Relaxed surfaces of Al5Mo7N14 (Cmcm)

Miller indices refer to the conventional cell with roughly a = 19.9 Å, b = 4.9 Å, c = 10.2 Å. A slab's termination, or an adsorbate's site, needn't be the most stable one. Unless it was free, the lattice is the bulk crystal's, which may come from another functional.

A (201) slab (20 Al, 28 Mo and 56 N atoms), relaxed in PBEsol with the first 39 atoms held:
104
Lattice="4.9041 0 0 -2.452 14.1898 0 0 0 28.3536" pbc="T T F"
Al 0 1.366 11.577
Mo -0.801 11.678 11.914
N -1.616 13.671 11.851
N 3.194 9.768 11.996
Al 2.452 7.877 12.174
N 1.584 6.082 12.254
Mo 0.863 4.105 12.403
N 1.604 2.127 12.539
Al 2.452 0.307 12.659
N 0.848 12.677 12.779
Mo 1.589 10.699 12.915
Al 0 6.927 13.145
N 0.868 8.722 13.064
N -0.742 5.036 13.322
Mo 3.253 3.126 13.404
N 4.068 1.133 13.467
Al 2.452 13.438 13.741
N -1.71 11.638 13.826
Mo -0.79 9.741 13.893
N 3.32 7.835 13.97
Mo 0.787 2.119 14.432
N 1.604 4.012 14.383
N 1.604 0.226 14.481
N 0.868 10.593 14.894
N 0.742 6.79 15.039
Mo 1.663 8.687 14.971
Al 0 4.99 15.124
N 4.068 3.105 15.398
Mo 3.253 1.113 15.461
N 1.71 13.392 15.542
Al 2.452 11.501 15.72
N -1.584 9.706 15.801
Mo -0.863 7.729 15.95
N 3.3 5.751 16.086
Al 2.452 3.931 16.206
N 1.604 2.111 16.326
Mo 0.863 0.133 16.462
N -0.868 12.346 16.61
Al 0 10.551 16.691
N -1.054 10.942 7.276
N -0.753 7.489 7.437
Mo 3.223 9.144 7.424
N 1.026 3.356 7.824
N -1.709 13.859 7.977
Mo 1.662 1.609 8.074
Al 2.55 12.025 8.072
Mo 0.84 8.101 8.427
N 1.645 10.027 8.426
N 1.682 6.212 8.492
N 3.343 2.37 8.65
Al 2.35 4.385 8.641
Mo 4.051 0.507 8.93
Al 0.019 10.893 8.906
N 0.863 12.696 8.937
N -0.869 9.089 9.284
Al -0.048 3.331 9.443
Mo 3.294 7.106 9.354
N 4.012 5.106 9.466
N 0.779 1.442 9.834
N -1.588 11.732 9.949
Mo -0.78 13.705 9.875
Al 2.438 9.847 10.185
N 1.709 8.015 10.323
N 1.57 4.227 10.449
Mo 0.78 6.132 10.359
N 3.318 0.39 10.866
Mo 1.666 12.681 10.884
N 0.836 10.814 10.978
Mo 3.244 5.073 11.408
N -0.876 6.976 11.352
N 4.155 3.179 11.503
Mo 1.641 6.733 16.934
N 0.747 8.632 16.875
N 0.825 4.758 16.986
Al -0.01 2.835 17.309
N 4.151 1.05 17.364
N 1.586 11.44 17.512
Mo 0.798 13.354 17.464
N 3.29 7.618 17.855
N 3.309 3.846 17.997
Mo -0.795 5.745 17.964
N 1.572 -0.001 18.422
N -0.709 10.381 18.53
Mo -1.649 12.277 18.509
Al 0.112 8.633 18.824
N 0.875 6.71 18.922
Mo 1.644 4.726 18.975
N 0.766 2.806 19.052
N 1.579 13.33 19.426
Al -0.043 0.905 19.474
Mo 0.898 11.297 19.486
Al 2.551 7.652 19.633
N 1.689 9.38 19.724
Mo 4.038 3.762 19.942
N 3.219 5.724 19.882
Al -0.104 13.989 20.23
N 3.359 1.915 20.252
Mo -1.576 10.28 20.337
N -0.709 12.134 20.404
N -0.802 8.243 20.518
Al -0.12 6.466 20.672
Mo 1.672 2.666 20.811
N 0.705 4.688 20.891
N 1.079 0.888 21.051

A (201) slab (20 Al, 28 Mo and 56 N atoms), relaxed in PBEsol with the first 41 atoms held:
104
Lattice="4.9041 0 0 -2.452 14.1898 0 0 0 28.4929" pbc="T T F"
N -0.848 9.069 11.525
Al 0 7.248 11.645
N 0.848 5.428 11.765
Mo 1.589 3.45 11.901
N 0.868 1.474 12.049
Al 2.452 13.868 12.13
N 1.71 11.978 12.308
Mo 0.801 10.067 12.39
N 1.616 8.074 12.453
Al 2.452 6.19 12.726
N 3.194 4.39 12.812
Mo 4.115 2.493 12.879
N 3.32 0.587 12.956
Mo 3.24 9.06 13.418
N -0.848 10.953 13.369
N -0.848 7.168 13.467
N 0.868 3.345 13.88
Mo 1.663 1.438 13.957
N -1.71 13.731 14.024
Al 2.452 11.931 14.11
Mo 0.801 8.054 14.447
N 1.616 10.047 14.383
N 1.71 6.143 14.528
Al 2.452 4.253 14.706
N 3.32 2.457 14.787
Mo 4.041 0.481 14.935
N 0.848 12.693 15.071
Al 0 10.873 15.191
N -0.848 9.052 15.311
Mo 3.315 7.075 15.447
N -0.868 5.098 15.596
Al 0 3.303 15.677
N 0.742 1.412 15.855
Mo -0.801 13.691 15.936
N -1.616 11.698 16
Al 2.452 9.814 16.273
Mo 0.79 6.117 16.426
N 1.71 8.014 16.358
N 1.584 4.211 16.503
N 3.3 0.388 16.916
Mo 1.665 12.685 16.965
N 1.389 2.713 7.333
N 1 9.54 7.474
N -0.675 13.085 7.452
Mo 0.809 0.939 7.553
Al 0.14 11.264 7.704
N 0.69 5.704 7.944
Mo 1.398 7.693 7.982
N 4.003 1.654 8.104
Al 0.118 3.831 8.117
Mo 0.878 14.003 8.418
N 1.677 12.032 8.492
Al 2.435 10.164 8.655
N 3.083 8.366 8.813
Al 2.517 2.661 8.944
N 3.333 4.486 8.921
Mo -0.874 6.521 8.919
N 1.707 0.777 9.313
N -0.865 11.131 9.4
Mo -1.64 13.045 9.358
Mo 1.646 5.479 9.829
N 0.848 3.587 9.934
N 0.792 7.393 9.868
Mo 0.802 12.001 10.415
N 1.591 13.906 10.361
N 1.697 10.119 10.519
Al 2.433 8.29 10.595
Mo 4.091 4.456 10.894
N 3.247 6.432 10.882
N 3.195 2.552 10.963
Al 2.461 0.683 11.12
N -0.855 13.008 11.261
Mo -1.589 11.045 11.395
N 0.855 10.79 17.017
N -0.866 6.953 17.4
N 4.164 3.17 17.541
Mo 3.249 5.058 17.492
Al 0 1.354 17.677
N -1.586 13.643 17.898
N 3.181 9.782 18.046
Mo -0.804 11.674 17.989
Al 2.413 7.846 18.222
N 1.58 6.059 18.317
Mo 0.861 4.089 18.461
N 1.619 2.133 18.595
Al 2.503 0.315 18.945
N 0.861 12.666 18.901
N 0.826 8.667 19.048
Mo 1.584 10.66 19.018
Al -0.108 6.919 19.322
N 4.149 1.138 19.446
N -0.732 5.028 19.41
Mo 3.287 3.111 19.46
Al 2.544 13.429 19.783
N 3.248 7.868 19.949
Mo -0.866 9.704 19.936
N -1.712 11.602 19.859
Mo 0.805 2.036 20.431
N 1.698 3.897 20.405
N 1.452 0.26 20.6
Mo 1.588 8.469 20.887
N 0.743 10.194 20.957
Al 0.326 4.949 21.058
N 0.758 6.774 21.168

A (112) slab (30 Al, 42 Mo and 84 N atoms), relaxed in PBEsol with the first 61 atoms held:
156
Lattice="10.223 0 0 -2.3525 13.9111 0 0 0 25.4703" pbc="T T F"
N 4.709 4.386 10.761
Mo -1.153 13.147 10.771
Al 7.87 2.821 10.886
N 5.578 8.102 10.881
Al 6.694 9.776 10.886
N 7.81 11.45 10.89
N 0.809 1.255 11.01
Mo 4.319 6.406 11
N 7.483 4.737 11.239
Mo 1.622 13.668 11.326
Mo 7.093 6.822 11.443
N 8.217 8.549 11.356
N 0.465 11.958 11.417
N 3.461 1.792 11.583
Mo 6.666 0.204 11.802
N -0.012 5.317 11.752
N 3.177 12.328 11.811
Al 3.124 3.747 11.872
N 0.881 9.016 11.868
Al 1.948 10.702 11.872
Mo -0.391 7.338 11.993
N 6.348 2.274 12.081
N 2.701 5.686 12.146
Mo 9.46 0.676 12.306
Al 5.813 4.202 12.356
Mo 2.419 7.762 12.444
N 3.533 9.553 12.44
Al 4.637 11.157 12.356
N 5.906 12.803 12.422
N 8.986 2.72 12.556
N 5.578 6.18 12.686
Mo 1.922 1.139 12.798
N 6.307 10.008 12.82
N -1.544 13.258 12.802
Al 8.752 4.699 12.886
Mo 5.105 8.224 12.936
Al 7.575 11.654 12.886
N 1.641 3.214 13.096
Mo 4.733 1.562 13.249
N 8.217 6.626 13.161
Al 1.217 5.153 13.37
Mo 7.899 8.697 13.44
N -1.188 10.484 13.431
Al 0.041 12.109 13.37
N 1.108 13.795 13.374
N 4.354 3.583 13.49
N 0.881 7.108 13.659
Mo 7.471 2.078 13.799
N 1.524 10.853 13.825
N 6.348 0.352 13.886
Mo 0.367 9.143 13.916
N 7.082 4.163 14.004
Mo 0.023 2.494 14.242
N 3.533 7.645 14.232
N 8.986 0.798 14.361
Al 6.694 6.079 14.356
N 4.402 11.361 14.352
Al 5.518 13.035 14.356
N -0.368 4.514 14.481
Mo 3.143 9.665 14.471
N 6.307 7.996 14.709
Al 7.885 6.127 7.347
N 5.735 1.098 7.351
N 6.706 4.596 7.422
Mo 5.517 2.924 7.753
N -0.798 5.108 7.89
N 1.849 8.645 7.923
Mo 2.813 10.266 8.021
Mo 8.265 3.458 8.114
N 2.23 12.272 8.11
N 4.428 9.081 8.231
N 1.044 2.167 8.277
Al 4.397 0.324 8.447
N 2.101 5.639 8.426
Al 3.091 7.361 8.451
Mo 5.489 10.806 8.493
Al 7.111 0.774 8.65
N 3.851 2.518 8.644
Mo 0.766 3.975 8.602
N 5.142 12.802 8.6
N 4.738 6.312 8.905
Al 5.815 7.977 8.949
Mo 3.615 4.478 9.037
N 7.098 9.481 8.953
Mo 8.252 11.283 8.96
N 7.859 13.289 9.096
N -0.392 10.031 9.195
Al 9.898 1.307 9.27
N 6.712 2.905 9.322
N 7.492 6.75 9.271
Mo 0.737 11.729 9.369
Mo 6.281 4.962 9.459
Al 8.688 8.487 9.468
N 0.47 13.853 9.564
Al 1.154 8.836 9.748
Al 2.362 1.888 9.787
N 9.391 3.393 9.791
Mo 3.556 12.178 9.814
N -0.044 7.228 9.927
N 2.308 10.475 9.939
N 5.567 0.288 10.03
Mo 9.063 5.445 9.957
N 2.042 3.845 10.237
Mo 6.297 12.735 10.312
N 2.694 7.58 10.379
Mo 1.545 5.879 10.454
N 5.176 10.989 10.456
N 8.262 0.877 10.568
Mo 2.804 3.014 14.781
N 7.036 11.81 14.795
N 1.648 1.316 14.86
Mo 5.924 10.066 14.894
N 2.302 5.04 14.972
N -1.205 8.618 15.2
N 4.385 1.673 15.32
Mo 5.516 3.464 15.322
N -0.329 12.355 15.296
Al 1.959 7.024 15.438
Mo -1.569 10.645 15.432
Al 3.196 0.081 15.488
N 5.2 5.535 15.509
N 1.518 8.977 15.677
Al 5.901 0.464 15.776
Mo 8.274 3.94 15.821
N 7.095 2.148 15.88
Mo 1.269 11.123 15.871
N 7.822 6.017 15.974
Al 4.655 7.457 15.959
N 4.348 9.463 16.122
N 2.395 12.792 16.086
Mo 0.739 4.395 16.185
Al 8.718 0.944 16.275
N -0.392 2.573 16.344
N 5.109 13.345 16.264
Mo 3.961 11.533 16.368
N 0.512 6.344 16.537
Al 7.571 8.011 16.507
Mo 3.516 4.941 16.611
N 7.109 9.939 16.616
Al 1.251 1.562 16.781
N 2.25 3.247 16.814
Al -0.026 8.68 16.822
Mo 6.663 11.977 16.843
N 3.187 6.745 16.915
N 7.74 13.706 17.03
N -0.248 10.585 17.13
Mo -0.867 12.584 17.207
N 2.472 0.267 17.306
N 5.089 3.897 17.304
Mo 6.297 5.379 17.275
N 5.953 7.524 17.425
Mo 9.141 6.004 17.49
Al 5.552 9.386 17.625
N 7.938 4.474 17.825
N -1.291 7.828 17.887
N 5.179 11.217 17.957

A (101) slab (30 Al, 42 Mo and 84 N atoms), relaxed in PBEsol with the first 66 atoms held:
156
Lattice="4.9041 0 0 0 22.29 0 0 0 28.5585" pbc="T T F"
N 3.194 6.579 11.558
N 4.162 17.724 11.558
Mo 1.665 3.461 11.682
Mo 0.787 14.606 11.682
N 3.194 0.342 11.806
N 4.162 11.487 11.806
Al 2.452 8.428 11.991
Al 0 19.573 11.991
N 0.848 5.271 12.237
N 1.604 16.416 12.237
Mo 4.103 2.179 12.336
Mo 3.253 13.324 12.336
N 1.584 10.156 12.485
N 0.868 21.301 12.485
N 3.288 4.089 12.91
N 4.068 15.234 12.91
Mo 1.589 0.932 12.973
Mo 0.863 12.077 12.973
N 4.036 9.027 13.063
N 3.32 20.172 13.063
Al 2.452 5.962 13.251
Al 0 17.107 13.251
N 0.848 2.851 13.474
N 1.604 13.996 13.474
Mo 3.242 10.858 13.596
Mo 4.115 22.003 13.596
N 1.71 7.696 13.743
N 0.742 18.841 13.743
Al 0 4.614 13.939
Al 2.452 15.759 13.939
N 3.194 1.533 14.136
N 4.162 12.678 14.136
Mo 0.79 9.515 14.282
Mo 1.663 20.66 14.282
N 4.056 6.378 14.405
N 3.3 17.523 14.405
Al 2.452 3.267 14.628
Al 0 14.412 14.628
N 0.868 0.202 14.816
N 1.584 11.347 14.816
Mo 3.315 8.296 14.905
Mo 4.041 19.441 14.905
N 1.616 5.14 14.968
N 0.836 16.285 14.968
N 4.036 10.217 15.393
N 3.32 21.362 15.393
Mo 0.801 7.049 15.542
Mo 1.651 18.194 15.542
N 4.056 3.958 15.641
N 3.3 15.103 15.641
Al 2.452 0.8 15.888
Al 0 11.945 15.888
N 1.71 8.887 16.073
N 0.742 20.032 16.073
Mo 3.24 5.768 16.197
Mo 4.117 16.913 16.197
N 1.71 2.649 16.321
N 0.742 13.794 16.321
Al 2.452 10.736 16.506
Al 0 21.881 16.506
N 4.056 7.578 16.753
N 3.3 18.723 16.753
Mo 0.801 4.486 16.852
Mo 1.651 15.631 16.852
N 4.036 1.318 17.001
N 3.32 12.463 17.001
N 0.684 9.632 7.314
N 1.768 20.777 7.314
N 3.218 8.061 8.043
Mo 1.556 11.101 7.975
N 4.138 19.206 8.043
Mo 0.896 22.246 7.975
N 1.603 1.933 8.462
Mo 3.954 9.788 8.475
N 0.849 13.078 8.462
Mo 3.402 20.933 8.475
N 0.792 6.75 8.672
N 1.66 17.895 8.672
N 4.099 0.583 8.89
Al 2.286 3.642 8.887
N 3.257 11.728 8.89
Al 0.166 14.787 8.887
Mo 1.579 8.525 9.07
Mo 0.873 19.67 9.07
N 3.183 5.303 9.25
N 4.173 16.448 9.25
Al 0.07 2.171 9.52
Al 2.382 13.316 9.52
Mo 4.056 7.224 9.7
N 0.691 10.394 9.663
Mo 3.3 18.369 9.7
N 1.761 21.539 9.663
N 0.772 4.096 9.91
N 1.68 15.241 9.91
Al 2.544 0.992 9.968
Al 4.812 12.137 9.968
N 3.26 9.064 10.311
N 4.096 20.209 10.311
Mo 1.567 6.012 10.372
Mo 0.885 17.157 10.372
N 3.324 2.847 10.461
N 4.033 13.992 10.461
N 0.823 7.912 10.89
N 1.629 19.057 10.89
Mo 4.081 4.751 11.044
Mo 3.275 15.896 11.044
N 0.852 1.641 11.192
N 1.6 12.786 11.192
Al 4.888 9.636 11.333
Al 2.468 20.781 11.333
N 1.592 6.373 17.38
N 0.86 17.517 17.38
Mo 3.309 3.232 17.488
Mo 4.047 14.377 17.488
N 1.583 0.179 17.565
N 0.869 11.324 17.565
Al 2.457 8.262 17.766
Al 4.899 19.407 17.766
N 4.045 5.145 18.008
N 3.312 16.29 18.008
Mo 0.802 2.006 18.121
Mo 1.65 13.151 18.121
N 3.189 10.015 18.217
N 4.167 21.16 18.217
Al 4.878 6.882 18.624
Al 2.478 18.027 18.624
N 1.72 3.849 18.664
N 0.733 14.994 18.664
Mo 3.245 0.664 18.777
Mo 4.111 11.809 18.777
N 0.855 8.684 18.864
N 1.597 19.829 18.864
Al 2.397 5.675 19.124
Al 0.055 16.82 19.124
N 4.053 2.504 19.306
N 3.303 13.649 19.306
N 3.23 7.488 19.373
Mo 1.603 10.574 19.422
N 4.126 18.633 19.373
Mo 0.849 21.719 19.422
N 1.592 1.331 19.934
N 0.86 12.476 19.934
Mo 4.062 9.334 19.995
Mo 3.294 20.479 19.995
N 0.993 6.312 20.176
N 1.459 17.457 20.176
Al 2.45 3.015 20.407
Al 0.002 14.16 20.407
N 3.236 11.136 20.54
N 4.12 22.281 20.54
Mo 1.649 8.057 20.624
Mo 0.803 19.202 20.624
Al 4.845 1.708 20.986
Al 2.511 12.853 20.986
N 0.751 9.641 21.131
N 1.701 20.786 21.131

A (111) slab (30 Al, 42 Mo and 84 N atoms), relaxed in PBEsol with the first 66 atoms held:
156
Lattice="10.223 0 0 -1.1763 11.2035 0 0 0 28.3774" pbc="T T F"
Al 6.694 10.66 11.539
Mo 5.489 7.887 11.6
N 7.082 6.449 11.782
N 4.709 0.983 11.905
Al 8.752 5.212 11.867
N 2.284 9.466 11.883
N -0.012 3.93 12.024
Mo 1.543 2.506 12.069
Mo 8.283 8.181 12.225
N -0.368 6.763 12.284
N 7.483 1.169 12.468
N 2.701 4.16 12.513
Al 1.217 5.494 12.469
N 5.172 9.769 12.506
Al 3.124 0.031 12.764
Mo 4.319 2.829 12.758
Mo 0.746 8.468 12.836
N 2.284 7.097 12.995
N -0.012 1.561 13.136
N 7.81 10.046 13.096
N 5.578 4.479 13.171
Mo 7.093 3.088 13.308
Al 5.813 0.313 13.365
Mo 3.557 8.731 13.396
N 2.701 1.79 13.625
N 5.172 7.382 13.627
Al 6.694 6.069 13.694
N 8.217 4.756 13.761
N 0.465 10.348 13.763
Al 8.752 0.622 14.022
Mo 9.832 3.408 13.991
Mo 6.295 9.051 14.079
N 7.81 7.659 14.217
N 5.578 2.093 14.291
N 3.177 10.578 14.252
N 0.881 5.042 14.392
Al 1.217 0.904 14.624
Mo 2.419 3.671 14.551
Mo 9.07 9.309 14.629
N 8.217 2.37 14.881
Al 1.948 6.644 14.919
N 0.465 7.979 14.875
N 5.906 10.97 14.919
N 3.533 5.376 15.103
Mo 5.105 3.958 15.163
Mo 1.622 9.633 15.318
N 3.177 8.209 15.364
N 0.881 2.673 15.504
Al 4.637 6.927 15.52
N 8.679 11.155 15.482
N 6.307 5.69 15.605
Al 6.694 1.479 15.849
Mo 7.899 4.252 15.788
Mo 4.313 9.91 15.909
N 5.906 8.472 16.092
N 2.284 0.286 16.193
N 3.533 3.007 16.215
Al 7.575 7.235 16.177
N 9.035 5.953 16.333
Mo 0.367 4.529 16.379
Mo 7.107 10.204 16.534
N 8.679 8.786 16.594
N 5.172 0.589 16.816
N 6.307 3.192 16.778
N 1.524 6.183 16.822
Al 0.041 7.518 16.778
Mo 6.911 5.837 7.431
N 8.383 4.463 7.465
N 3.38 7.392 7.635
N 4.52 10.256 7.599
N 1.191 2.043 7.671
Al -0.199 3.378 7.797
N 0.885 4.905 7.819
Mo 2.598 0.545 7.874
Mo 9.517 6.105 8.093
N 6.343 7.638 8.129
N 3.85 2.053 8.238
Al 2.469 3.488 8.258
Mo 5.455 0.704 8.507
Al 3.198 9.126 8.454
Mo 2.027 6.451 8.551
N 3.46 5.01 8.734
N 9.051 7.97 8.8
Al 5.883 9.468 8.787
N 0.017 10.744 8.818
N 6.708 2.31 8.869
Mo 8.217 0.959 9.045
Mo 4.741 6.64 9.036
Al 7.742 3.883 9.248
N 6.373 5.325 9.299
N 2.635 10.984 9.35
N 9.355 2.679 9.457
N 1.641 8.34 9.462
Al 8.736 9.776 9.501
Mo 0.734 1.373 9.673
Mo 7.482 7.033 9.76
N 9.011 5.636 9.948
N 4.416 8.514 9.917
N 6.7 0.048 10.04
N 2.026 3.015 10.122
Mo 3.574 1.654 10.265
Al 1.169 10.074 10.307
Mo 0.037 7.294 10.354
N 9.384 0.349 10.594
Al 3.127 4.644 10.612
N 1.645 5.964 10.587
N 7.091 8.904 10.637
N 4.711 3.336 10.801
Mo 6.271 1.921 10.866
N 4.374 6.196 11.04
Mo 2.806 7.617 11.004
N 2.038 0.66 11.214
Al 5.823 4.902 11.2
N -0.394 9.127 11.183
N 7.474 3.657 11.285
Mo 9.055 2.23 11.473
Al 1.96 2.064 17.084
Mo 3.132 4.85 17.055
Mo -0.412 10.473 17.122
N 1.136 9.112 17.264
N 7.84 0.873 17.376
N 9.002 3.635 17.459
N 4.38 6.476 17.472
Mo 5.919 5.111 17.603
Mo 2.403 10.76 17.716
Al 4.615 2.279 17.78
N 1.524 3.809 17.933
N 4.027 9.467 17.924
N 0.522 1.131 18.026
N 7.029 6.809 18.081
Al 5.637 8.223 18.13
Mo 8.647 5.508 18.365
Mo 5.124 11.195 18.405
N 3.105 1.388 18.539
Al 7.619 2.588 18.504
N 6.637 9.827 18.522
N 4.336 4.12 18.551
N -0.298 7.133 18.655
Mo 9.137 0.219 18.89
Mo 1.133 5.695 18.857
Al 0.003 3.047 18.968
Al 0.697 8.648 19.136
N 5.936 1.883 19.21
N 7.083 4.455 19.202
N -0.687 10.066 19.152
Mo 3.825 6.01 19.423
Mo 1.721 0.381 19.514
N 2.267 7.238 19.588
Al 3.368 8.762 19.577
N 1.966 10.088 19.716
N 8.956 1.883 19.779
N -0.216 4.771 19.778
Al 5.531 3.562 19.943
N 4.989 7.712 19.884
Mo 6.397 6.277 20.056
N 5.103 5.15 20.863

A (401) slab (30 Al, 42 Mo and 84 N atoms), relaxed in PBEsol with the first 67 atoms held:
156
Lattice="4.9041 0 0 -2.452 22.5812 0 0 0 28.6682" pbc="T T F"
Mo 4.041 1.222 11.64
Al 0 4.083 11.564
N 0.742 14.001 11.577
N 3.3 10.993 11.747
Al 2.452 20.892 11.823
N -0.836 8.265 11.925
N 1.604 5.244 11.96
Mo -1.663 17.984 11.996
N 0.742 2.4 12.21
Mo 1.651 12.212 12.255
Al 2.452 9.303 12.433
N 0.868 21.974 12.402
N 1.584 19.212 12.464
Mo 3.253 6.393 12.611
N -0.742 16.205 12.656
Mo 1.663 0.621 12.87
N 0.836 10.34 12.941
N 3.3 13.361 12.906
Al 0 20.295 13.043
N 1.604 7.612 13.119
Mo 0.863 17.383 13.226
N 4.162 4.604 13.289
Al 0 14.523 13.302
Mo -0.787 11.58 13.547
N -1.584 21.416 13.542
N 3.32 1.744 13.553
Al 0 8.637 13.792
N -0.742 18.556 13.806
Mo 0.863 5.777 13.869
N 1.604 15.548 13.976
Al 0 2.865 14.051
N 3.3 9.799 14.188
N 0.836 12.819 14.154
Mo 1.663 22.539 14.225
N -0.742 6.955 14.439
Mo -1.651 16.767 14.483
N 1.584 3.947 14.631
N 0.868 1.186 14.692
Al 2.452 13.857 14.662
Mo 1.651 10.947 14.84
N 0.742 20.76 14.884
Mo 3.242 5.176 15.099
N 1.604 17.916 15.135
N -0.836 14.895 15.169
Al 2.452 2.268 15.272
N 3.3 12.167 15.347
N 0.742 9.159 15.517
Al 0 19.077 15.531
Mo -0.863 21.937 15.454
N 4.036 3.39 15.77
N 1.584 6.298 15.781
Mo 0.787 16.135 15.776
N 3.194 0.529 16.035
Al 0 13.192 16.021
Mo -0.863 10.332 16.098
N -1.604 20.103 16.205
Al 0 7.42 16.28
N 1.604 14.353 16.417
N -0.836 17.374 16.382
Mo 0.79 4.513 16.453
N 0.742 11.51 16.668
Mo 1.651 21.322 16.712
N 4.036 5.741 16.921
N 3.32 8.502 16.86
Al 2.452 18.412 16.89
N 1.71 2.733 17.113
Mo -1.651 15.502 17.069
N 3.114 1.792 7.317
Mo 1.801 2.996 7.913
N 0.675 12.767 7.954
Al 2.505 0.12 8.124
N -0.647 7.061 8.231
Mo 0.801 20.015 8.335
N 3.186 4.26 8.434
Mo -0.642 14.033 8.479
N 0.869 1.197 8.57
N -0.906 21.025 8.575
Al -0.15 5.314 8.778
Mo 0.754 8.164 8.816
Al -0.161 11.261 8.762
N 1.731 18.198 8.814
Mo 4.174 2.442 8.995
N 0.834 15.252 9.064
N 3.289 12.366 9.172
N -0.627 9.49 9.301
Al 2.475 22.093 9.256
Mo -1.606 19.303 9.434
N 1.618 6.447 9.521
Al 2.295 16.437 9.563
N 0.797 3.701 9.736
Mo 1.688 13.437 9.688
N 3.325 0.724 9.786
Mo 3.229 7.679 9.952
N -0.892 17.417 10.128
N 1.692 20.465 10.067
Al 2.431 4.722 10.195
N 3.286 14.67 10.204
Mo 1.645 1.845 10.396
N 0.758 11.664 10.464
N 4.063 5.805 10.72
N 1.637 8.807 10.669
Mo 0.789 18.676 10.654
Al -0.053 15.749 10.762
N 3.323 3.036 10.851
Mo -0.866 12.849 11.02
N 0.744 0.059 11.072
Al 0.027 9.941 11.065
Mo 0.801 7.02 11.312
N 1.567 16.888 11.33
N -0.878 19.778 11.343
Mo 1.646 9.718 17.333
N -1.617 22.445 17.327
N 0.823 19.449 17.406
Al 2.433 6.806 17.554
N 1.603 16.707 17.566
Mo 3.316 3.892 17.666
N -0.748 13.719 17.746
Al 2.457 1.055 17.774
N 0.832 7.938 17.994
N 3.334 10.816 17.99
Mo -0.812 20.702 18.007
N 1.691 5.069 18.235
Mo 0.866 14.87 18.299
Al -0.032 17.788 18.256
N 4.083 2.088 18.41
Al 0.049 11.993 18.528
N 0.855 21.896 18.588
Mo -0.756 9.039 18.746
N -1.649 18.91 18.654
N -0.755 16.062 18.853
Mo 0.828 3.296 18.967
N 0.846 10.29 19.132
N 1.626 13.049 19.122
Al 0.011 0.496 19.293
N 3.039 7.205 19.401
Mo 1.668 20.05 19.371
N 1.688 1.399 19.517
N 4.095 4.335 19.553
Mo 3.226 14.305 19.633
Al 2.617 11.415 19.699
N -1.63 21.291 19.811
Al 2.607 5.396 19.926
Mo 1.733 8.573 19.857
N 0.623 18.235 20.021
N 1.617 15.369 20.146
Mo 3.215 2.611 20.213
N -0.791 12.499 20.243
Al 0.093 22.383 20.434
N 3.051 9.724 20.458
Mo -0.769 19.55 20.507
Al 0.166 16.475 20.557
N 1.751 3.87 20.709
N 3.923 0.971 20.913
Mo 0.658 13.715 20.854
N 0.618 20.662 21.075
N -0.673 14.972 21.363
